Relaxed structures: Tc3Al on amorphous SiO2

The learned potential PET-MAD made the oxide and the electrode by melting and quenching. DFT then relaxed the atoms toward forces of 0.1 eV/Å.

A periodic stack of oxide and electrode (Al21O68Si34Tc61), relaxed in r2SCAN:
184
Lattice="10.5 0 0 0 10.5 0 0 0 25.3993" pbc="T T T"
Si 6.206 5.548 0.194
Si 3.406 6.645 0.314
O 8.62 3.35 0.354
O 2.553 5.277 0.585
O 4.933 6.359 0.682
Si 3.691 0.864 0.826
O 5.074 10.479 0.761
O 7.658 0.23 0.853
Si 10.422 7.852 0.896
O 8.8 8.002 0.917
O 0.227 6.266 1.005
O 2.466 10.368 1.12
O 0.526 3.603 1.266
O 2.911 7.767 1.337
O 7.31 5.751 1.355
Si 1.209 5.08 1.473
Si 9.516 3.136 1.685
O 3.719 2.008 1.977
Si 7.92 7.117 1.958
Si 2.259 9.057 2.045
O 0.659 8.724 2.058
O 9.38 1.593 2.241
Si 7.898 0.869 2.321
O 6.906 2.134 2.499
O 6.739 7.998 2.616
O 8.963 4.154 2.815
O 1.481 5.168 3.071
O 9.028 6.774 3.069
O 5.142 3.911 3.28
Si 3.996 2.693 3.436
O 2.996 9.365 3.431
O 7.539 10.318 3.509
Si 6.294 2.839 3.823
Si 6.838 8.891 3.975
O 2.6 3.076 4.157
O 5.084 1.832 4.364
Si 8.951 4.111 4.428
Si 1.483 4.239 4.399
Si 9.207 7.108 4.629
O 5.346 8.912 4.625
O 10.485 3.626 4.747
O 7.563 3.286 4.766
O 0.285 7.321 4.838
O 8.016 8.201 4.93
Si 3.672 8.943 4.864
O 8.734 5.573 5.236
O 2.933 7.528 5.248
O 1.899 5.199 5.652
Si 1.527 6.964 5.951
O 3.309 9.999 5.986
Al 8.515 5.81 7.232
Al 2.076 4.734 7.603
Al 2.677 10.309 7.584
Al 8.605 8.216 8.022
Al 6.016 9.758 8.043
Al 9.133 1.964 8.066
Tc 0.461 7.013 8.112
Tc 6.136 6.935 8.369
Tc 6.396 1.946 8.456
Tc 0.163 10.043 8.539
Tc 1.256 2.047 8.591
Tc 10.225 4.256 8.597
Tc 4.649 4.767 8.729
Tc 3.313 6.803 8.691
Tc 7.479 4.087 8.832
Tc 4.185 1.317 9.049
Tc 8.26 10.361 9.26
Tc 1.825 8.512 9.772
Tc 4.162 9.186 9.786
Tc 8.87 6.133 9.857
Tc 1.361 5.843 10.133
Tc 6.801 8.295 10.199
Tc 2.589 3.125 10.3
Al 2.15 0.481 10.379
Tc 7.955 2.193 10.512
Al 6.313 5.721 10.549
Tc 6.107 0.348 10.642
Tc 10.19 1.023 10.593
Tc 5.43 3.283 10.568
Tc 9.873 8.162 10.599
Tc 10.352 3.651 10.942
Tc 3.757 5.537 11.099
Tc 4.031 1.237 11.886
Tc 7.999 4.248 11.941
Al 8.36 9.948 12
Tc 4.722 7.452 12.052
Al 9.907 5.9 12.217
Tc 1.573 7.364 12.167
Tc 3.087 9.368 12.225
Tc 7.581 7.221 12.251
Tc 0.538 10.095 12.378
Tc 1.734 4.703 12.531
Al 6.444 2.11 12.616
Tc 1.423 2.16 12.627
Tc 5.941 9.781 12.843
Tc 3.894 3.474 12.925
Al 9.177 1.872 13.011
Tc 5.93 5.033 13.095
Tc 9.809 8.143 13.448
Tc 10.089 3.946 14.072
Tc 2.457 0.558 14.249
Al 3.347 6.271 14.152
Tc 5.85 7.191 14.426
Tc 4.874 1.399 14.53
Tc 7.521 3.454 14.615
Tc 8.338 5.998 14.629
Tc 0.659 6.216 14.604
Tc 7.777 8.845 14.587
Al 4.145 9.108 14.559
Tc 7.34 0.799 14.727
Tc 1.544 8.723 14.712
Tc 9.989 10.465 14.697
Tc 2.37 3.906 14.931
Tc 4.942 4.055 15.28
Al 0.754 2.09 15.351
Al 9.748 7.98 16.305
Tc 8.944 2.208 16.372
Tc 4.471 7.298 16.415
Tc 3.405 1.41 16.485
Tc 6.413 2.322 16.648
Tc 0.385 4.618 16.58
Tc 8.305 4.8 16.624
Al 5.657 10.113 16.572
Tc 1.782 7.122 16.664
Al 7.089 7.631 16.835
Tc 0.634 10.463 16.767
Tc 3.097 5.084 16.945
Tc 8.314 10.189 16.851
Al 3.023 9.427 17.014
Al 5.834 5.263 17.413
Tc 1.706 2.749 17.573
Al 4.306 3.149 18.084
O 7.292 0.038 19.499
O 9.11 1.942 19.762
O 1.504 2.229 19.875
O 6.331 7.71 20.007
O 4.175 2.943 20.167
Si 7.672 1.438 20.347
O 6.694 2.738 20.3
O 1.055 6.218 20.426
Si 6.778 9.225 20.39
Si 10.462 2.333 20.538
O 5.528 5.189 20.724
Si 2.762 2.563 20.934
Si 5.5 3.586 20.979
O 10.323 3.864 21.104
Si 6.158 6.612 21.248
Si 1.023 4.908 21.451
O 5.745 9.973 21.458
O 2.331 3.957 21.622
O 7.923 9.038 21.578
O 0.099 1.218 21.675
Si 1.313 7.209 21.734
O 2.814 7.766 21.684
O 7.602 6.16 21.851
O 7.7 1.068 21.96
O 3.071 1.402 22.004
O 0.376 8.447 22.159
O 5.239 7.377 22.362
Si 7.074 10.135 22.473
O 5.232 3.288 22.555
O 1.06 5.914 22.751
Si 3.844 8.034 22.901
Si 10.475 0.98 23.251
O 7.616 3.365 23.342
O 3.721 9.627 23.298
Si 2.963 0.566 23.409
Si 8.181 6.24 23.368
Si 10.049 8.685 23.54
O 8.842 7.661 23.596
O 9.486 10.228 23.573
O 1.394 0.412 23.735
O 9.278 5.101 23.808
O 10.079 2.422 23.867
Si 6.131 3.102 23.902
O 6.722 9.772 24
Si 8.969 3.556 24.19
O 3.362 7.182 24.19
O 6.862 6.188 24.278
O 6.143 1.632 24.493
O 3.5 1.42 24.693
O 0.447 8.409 24.858
O 5.74 4.063 25.141
Si 6.394 0.252 25.262

A periodic stack of oxide and electrode (Al21O68Si34Tc61), relaxed in r2SCAN:
184
Lattice="10.5 0 0 0 10.5 0 0 0 27.298" pbc="T T T"
O 4.411 5.243 0.153
Si 2.768 8.365 0.245
O 8.493 3.787 0.518
Si 4.294 3.687 0.574
Si 9.918 4.597 0.617
O 5.816 3.164 0.703
O 0.709 3.623 0.771
Si 5.091 6.546 0.833
O 3.908 7.606 1.101
O 6.759 9.558 1.135
O 2.034 9.379 1.242
Si 7.287 3.094 1.391
O 7.602 1.537 1.585
O 1.632 1.395 1.738
O 3.267 3.539 1.826
Si 1.718 2.995 1.876
O 9.77 5.557 1.902
O 5.921 6.095 2.141
Si 7.4 0.07 2.226
Si 1.935 10.466 2.426
O 8.862 10.103 2.665
O 7.123 3.833 2.829
O 9.867 7.791 3.197
O 3.274 0.122 3.335
O 1.161 3.466 3.303
Si 9.545 6.237 3.349
Si 6.64 5.289 3.351
O 6.404 0.064 3.482
O 0.798 9.985 3.451
Si 9.847 9.325 3.674
O 7.996 6.037 3.84
O 4.091 7.354 4.03
O 0.129 5.626 4.39
Si 1.251 4.479 4.544
O 5.489 5.133 4.508
O 2.772 5.053 4.662
Si 4.104 5.92 4.837
Si 3.324 0.326 4.954
Si 6.171 10.481 5.081
O 9.422 9.418 5.214
O 4.811 0.858 5.354
O 2.13 1.298 5.38
Si 4.301 8.204 5.431
O 5.751 8.928 5.479
O 3.167 9.337 5.648
O 0.89 3.603 5.832
O 7.479 0.476 5.852
O 9.997 1.348 6.003
Si 0.946 2.03 6.215
O 4.136 6.762 6.306
Si 9.009 0.015 6.399
O 1.414 2.093 7.757
Al 6.425 3.058 8.324
Tc 2.847 6.014 8.41
Tc 0.521 6.715 8.36
Tc 8.664 1.898 8.608
Tc 1.044 9.088 8.658
Tc 9.264 9.758 8.735
Al 9.057 4.584 8.753
Tc 2.099 3.766 8.856
Al 6.798 8.28 8.923
Al 4.385 9.436 8.917
Al 0.734 1.159 9.179
Tc 6.74 0.49 9.411
Tc 4.577 4.035 9.645
Tc 6.807 5.548 9.686
Tc 4.697 6.905 9.939
Tc 8.928 7.056 9.871
Tc 4.721 1.53 10.151
Tc 0.617 5.362 10.317
Tc 2.217 7.605 10.296
Tc 2.562 10.398 10.326
Tc 10.186 3.04 10.621
Tc 8.926 0.967 10.813
Tc 2.287 2.721 11.022
Al 7.05 3.223 11.007
Al 0.06 9.161 11.092
Tc 7.821 9.256 11.119
Al 3.063 5.177 11.269
Tc 5.168 9.262 11.35
Tc 8.816 5.085 11.594
Tc 6.647 6.961 11.681
Tc 6.597 1.069 12.215
Tc 0.89 0.935 12.358
Tc 4.641 3.136 12.406
Tc 3.764 0.712 12.459
Tc 1.013 6.748 12.451
Tc 4.175 7.065 12.498
Tc 2.363 9.084 12.505
Tc 8.953 7.597 12.813
Al 0.577 4.074 12.878
Tc 8.935 2.518 12.981
Tc 8.996 10.303 13.152
Tc 5.654 5.233 13.311
Al 6.662 9.252 13.458
Tc 2.783 5.093 13.871
Tc 2.554 2.553 13.953
Tc 0.414 9.117 13.973
Tc 6.761 3.024 14.106
Tc 8.618 4.943 14.099
Tc 4.264 9.044 14.193
Tc 4.9 1.189 14.623
Tc 7.187 6.948 14.573
Al 0.154 1.647 14.776
Al 10.324 6.726 14.778
Tc 2.363 7.31 14.767
Tc 2.331 0.08 14.857
Tc 7.728 0.8 14.971
Al 4.522 3.696 15.211
Al 4.753 6.66 15.446
Tc 0.625 4.334 15.474
Al 8.675 8.839 15.474
Tc 8.737 3.124 15.896
Tc 5.964 9.366 16
Tc 6.592 4.814 16.057
Tc 2.576 2.545 16.488
Tc 0.734 8.734 16.475
Tc 2.944 5.188 16.703
Tc 8.883 5.961 16.704
Al 3.402 8.677 16.838
Tc 9.8 0.314 16.904
Tc 4.326 0.765 16.911
Tc 6.444 2.077 16.894
Tc 0.892 6.362 17.096
Tc 6.906 7.436 17.161
Tc 0.387 2.611 17.432
Tc 7.552 10.368 17.54
Al 1.866 0.257 17.553
Al 4.564 3.433 17.996
Al 5.035 5.969 18.114
Al 9.206 8.251 18.128
Tc 7.171 4.346 18.293
Tc 9.71 4.426 18.368
Al 8.509 2.106 18.46
O 9.744 7.807 19.953
O 10.179 4.991 20.62
O 0.164 2.148 20.654
O 1.024 9.995 20.964
Si 9.669 6.488 21.072
Si 10.462 8.765 21.177
Si 10.118 3.506 21.399
Si 0.93 1.036 21.592
O 8.234 6.364 21.793
O 8.61 3.275 21.85
O 9.162 9.386 21.889
O 2.283 1.832 22.039
O 0.281 7.341 21.963
O 6.06 3.031 22.426
O 3.069 7.178 22.514
O 5.864 7.482 22.5
O 7.806 0.879 22.68
Si 7.56 2.452 22.745
O 0.557 3.683 22.714
O 2.972 4.519 22.818
O 10.491 0.857 22.919
Si 9.109 0.012 23.045
Si 2.076 3.168 23
Si 7.181 6.677 23.009
Si 4.453 7.646 23.291
Si 2.857 5.941 23.617
O 6.61 5.344 23.699
Si 6.157 3.825 23.887
O 4.365 9.135 23.883
O 7.945 7.518 24.141
O 7.522 2.99 24.305
O 4.214 6.451 24.426
O 2.383 2.632 24.486
O 9.041 9.872 24.498
O 1.609 5.879 24.644
O 4.871 3.537 24.78
O 4.327 0.927 25.078
Si 8.919 8.375 25.098
O 10.371 7.708 25.165
Si 3.785 2.424 25.261
Si 4.51 9.848 25.33
Si 0.759 6.558 25.868
O 5.994 9.591 25.911
O 3.404 9.243 26.334
O 10.264 5.494 26.591
O 8.316 8.528 26.576
O 3.526 2.762 26.797
O 1.751 7.258 26.934
Si 6.79 8.753 27.049
O 6.141 7.275 27.147

A periodic stack of oxide and electrode (Al21O68Si34Tc61), relaxed in r2SCAN:
184
Lattice="10.5 0 0 0 10.5 0 0 0 27.7523" pbc="T T T"
O 3.872 2.272 0.082
Si 8.43 8.391 1.04
O 6.952 9.073 1.071
O 1.955 1.022 1.231
Si 5.468 9.691 1.159
Si 4.484 2.16 1.567
O 5.317 0.769 1.682
O 9.344 9.547 1.666
O 8.769 7.033 1.896
O 5.102 3.6 2.111
O 4.763 8.701 2.209
O 10.346 1.262 2.415
Si 1.446 1.577 2.734
O 3.21 2.454 2.706
O 0.833 6.941 2.8
Si 9.378 0.097 2.867
O 2.879 5.239 2.891
Si 3.84 3.972 3.139
Si 9.771 6.547 3.096
O 7.932 0.709 3.366
O 9.773 4.958 3.406
O 1.01 2.965 3.588
Si 2.109 6.476 3.699
Si 4.652 8.284 3.73
O 1.997 0.438 3.799
O 3.187 7.66 3.89
O 9.963 9.863 4.192
Si 10.242 3.691 4.328
O 5.749 7.236 4.367
O 9.221 7.289 4.424
O 8.834 2.878 4.53
O 4.917 9.612 4.641
Si 7.865 1.603 4.736
O 4.338 4.085 4.653
O 6.3 1.921 5.097
O 1.597 6.154 5.179
Si 2.255 0.482 5.39
O 3.462 1.6 5.547
Si 9.891 10.298 5.738
O 0.318 4.036 5.813
O 8.568 0.73 5.95
Si 6.021 7.032 5.961
Si 9.158 7.336 6.023
O 0.772 0.596 6.088
Si 5.004 1.768 6.085
Si 4.286 4.486 6.225
Si 4.515 9.579 6.219
O 2.902 9.687 6.168
O 5.407 5.63 6.438
O 7.564 7.177 6.376
O 9.653 8.863 6.524
Si 1.056 5.345 6.557
O 2.813 4.751 6.787
O 10.113 6.294 6.754
O 5.104 8.167 6.789
O 5.249 0.37 6.924
O 4.889 3.14 6.965
Al 7.232 3.174 8.696
Al 10.46 3.608 8.724
Tc 9.848 9.123 8.721
Tc 9.105 1.465 8.813
Tc 2.307 4.892 8.974
Tc 4.378 7.923 8.988
Tc 6.196 0.645 9.401
Tc 4.669 3.45 9.354
Tc 6.798 5.699 9.353
Al 2.186 2.308 9.53
Tc 0.313 6.164 9.539
Tc 2.096 8.165 9.474
Tc 0.867 10.432 9.922
Al 3.63 10.308 9.982
Tc 8.654 7.264 10.082
Tc 4.593 5.949 10.204
Al 6.525 8.588 10.175
Tc 8.646 4.477 10.454
Tc 8.535 10.166 10.51
Tc 7.529 1.957 11.019
Tc 4.728 1.908 11.076
Tc 10.071 2.001 11.109
Tc 0.726 4.121 11.233
Al 0.093 8.29 11.191
Al 3.235 4.02 11.477
Al 6.146 4.121 11.487
Tc 2.171 6.506 11.464
Tc 4.475 8.306 11.682
Tc 2.165 1.314 11.894
Tc 7.018 6.428 11.957
Tc 2.283 9.219 12.019
Tc 9.905 6.054 12.21
Tc 6.388 10.418 12.153
Tc 8.336 8.646 12.537
Tc 10.42 10.455 12.602
Tc 8.574 3.791 12.887
Al 4.503 6.065 12.957
Tc 4.233 0.046 13.312
Tc 8.524 1.24 13.419
Tc 6.014 2.332 13.407
Tc 1.742 4.997 13.543
Tc 3.232 2.597 13.699
Tc 0.596 2.488 13.752
Tc 6.007 8.283 13.83
Tc 0.447 7.712 13.859
Tc 3.038 7.875 14.081
Al 6.58 4.824 14.223
Al 8.277 6.766 14.275
Tc 1.712 10.245 14.335
Tc 10.007 4.729 14.833
Tc 6.799 0.11 14.902
Tc 4.173 4.456 15.018
Al 9.511 9.716 15.026
Tc 7.76 2.832 15.472
Tc 5.369 6.798 15.649
Al 4.427 9.517 15.57
Tc 4.99 1.836 15.707
Tc 1.876 3.727 15.843
Al 1.851 6.325 15.802
Tc 2.553 1.274 15.981
Tc 10.214 2.164 16.05
Tc 9.936 7.319 16.145
Tc 7.516 8.43 16.317
Tc 1.551 9.019 16.522
Tc 7.793 5.54 16.56
Tc 8.245 0.633 17.016
Tc 5.806 4.123 17.087
Tc 3.636 7.719 17.191
Tc 10.352 5 17.358
Tc 3.606 5.16 17.457
Tc 6.2 1.667 17.779
Tc 4.188 10.483 17.799
Al 8.473 3.319 17.95
Tc 9.802 9.274 17.982
Tc 1.735 0.487 18.123
Al 3.708 2.571 18.08
Al 6.06 6.785 18.157
Al 1.082 3.023 18.306
Al 1.109 7.095 18.297
Tc 8.791 6.985 18.382
Al 7.064 9.573 18.634
Al 9.865 1.117 19.022
O 6.769 9.961 20.312
Si 9.923 9.299 20.411
O 9.723 0.59 20.871
O 0.877 9.071 21.18
O 6.185 7.654 21.33
O 8.749 8.686 21.451
Si 7.134 8.996 21.523
O 1.722 6.636 21.707
O 3.541 8.452 21.705
O 4.245 5.894 21.866
Si 1.937 8.224 22.025
O 10.373 2.811 22.111
Si 4.778 7.421 22.088
Si 9.902 1.277 22.344
O 2.149 4.158 22.32
Si 2.76 5.638 22.472
O 6.714 9.573 23.002
Si 0.763 3.776 23.068
O 0.374 0.452 23.399
O 8.626 1.125 23.387
O 10.451 5.114 23.549
O 1.703 8.395 23.637
O 5.096 7.655 23.672
O 2.854 6.089 24.047
Si 5.907 8.928 24.254
O 1.155 2.983 24.419
Si 9.648 0.446 24.521
Si 2.157 7.357 24.809
O 4.819 9.918 24.963
Si 10.2 5.696 25.064
O 8.934 6.719 25.062
O 9.326 9.477 25.091
O 6.956 8.434 25.385
O 0.915 6.65 25.584
O 9.869 1.549 25.709
Si 8.521 8.176 25.675
Si 0.325 2.878 25.803
O 3.022 8.207 25.894
O 10.069 4.33 25.988
Si 3.786 9.617 26.188
O 2.708 0.315 26.464
O 1.387 2.611 26.981
O 8.789 8.093 27.26
Si 2.439 1.519 27.528
O 4.694 9.521 27.524
